Relaxed surfaces of MgGe2Rh2 (P-3m1)

Miller indices refer to the conventional cell with roughly a = 4.2 Å, c = 5.0 Å. A slab's termination, or an adsorbate's site, needn't be the most stable one. Unless it was free, the lattice is the bulk crystal's, which may come from another functional.

A (0001) slab (6 Ge, 3 Mg and 6 Rh atoms), relaxed in r2SCAN:
15
Lattice="4.3027 0 0 -2.1513 3.7262 0 0 0 27.6866" pbc="T T F"
Ge 2.435 1.74 7.553
Rh 0.284 2.98 8.261
Mg 0.289 0.503 8.953
Rh 2.46 1.764 10.14
Ge 0.289 2.993 10.638
Ge 1.529 1.222 12.333
Rh -0.628 2.453 12.892
Mg 1.532 3.712 13.856
Rh 1.523 1.245 14.819
Ge -0.623 2.476 15.378
Ge 2.44 0.705 17.073
Rh 0.308 1.933 17.571
Mg 2.441 3.194 18.758
Rh 2.435 0.717 19.45
Ge 0.284 1.957 20.158

A (11-20) slab (12 Ge, 6 Mg and 12 Rh atoms), relaxed in r2SCAN:
30
Lattice="5.0051 0 0 0 7.4524 0 0 0 25.0966" pbc="T T F"
Mg 0 0 6.952
Ge 3.291 2.556 7.226
Ge 1.714 4.896 7.226
Rh 0.828 2.509 7.309
Rh 4.177 4.943 7.309
Rh 4.082 1.155 9.261
Ge 1.638 1.297 9.3
Ge 3.367 6.156 9.3
Rh 0.923 6.297 9.261
Mg 0 3.726 9.395
Ge 3.34 2.482 11.444
Ge 1.665 4.97 11.444
Mg 0 0 11.461
Rh 0.9 2.465 11.487
Rh 4.105 4.987 11.487
Rh 4.105 1.261 13.609
Mg 0 3.726 13.636
Rh 0.9 6.191 13.609
Ge 1.665 1.244 13.652
Ge 3.34 6.208 13.652
Mg 0 0 15.702
Ge 3.367 2.429 15.796
Rh 0.923 2.571 15.836
Rh 4.082 4.881 15.836
Ge 1.638 5.023 15.796
Rh 4.177 1.217 17.788
Rh 0.828 6.235 17.788
Ge 1.714 1.17 17.871
Ge 3.291 6.282 17.871
Mg 0 3.726 18.145

A (10-11) slab (10 Ge, 5 Mg and 10 Rh atoms), relaxed in r2SCAN:
25
Lattice="4.3027 0 0 2.1513 6.2398 0 0 0 28.2882" pbc="T T F"
Ge 2.151 0.343 7.496
Mg 4.303 3.726 7.691
Rh 2.151 5.401 7.902
Rh 2.151 2.447 8.695
Ge 4.303 1.198 9.229
Ge 2.151 4.593 10.187
Rh 4.303 3.342 10.566
Mg 2.151 1.867 11.224
Rh 4.303 0.368 11.614
Ge 4.303 5.234 12.148
Ge 4.303 2.403 13.131
Rh 2.151 1.014 13.705
Mg 2.151 5.804 14.144
Rh 4.303 4.354 14.583
Ge 2.151 2.965 15.158
Ge 2.151 0.134 16.14
Rh 2.151 5 16.674
Mg 4.303 3.502 17.064
Rh 2.151 2.026 17.722
Ge 4.303 0.775 18.102
Ge 2.151 4.17 19.059
Rh 4.303 2.921 19.593
Rh 2.151 6.208 20.386
Mg 2.151 1.642 20.598
Ge 4.303 5.025 20.792
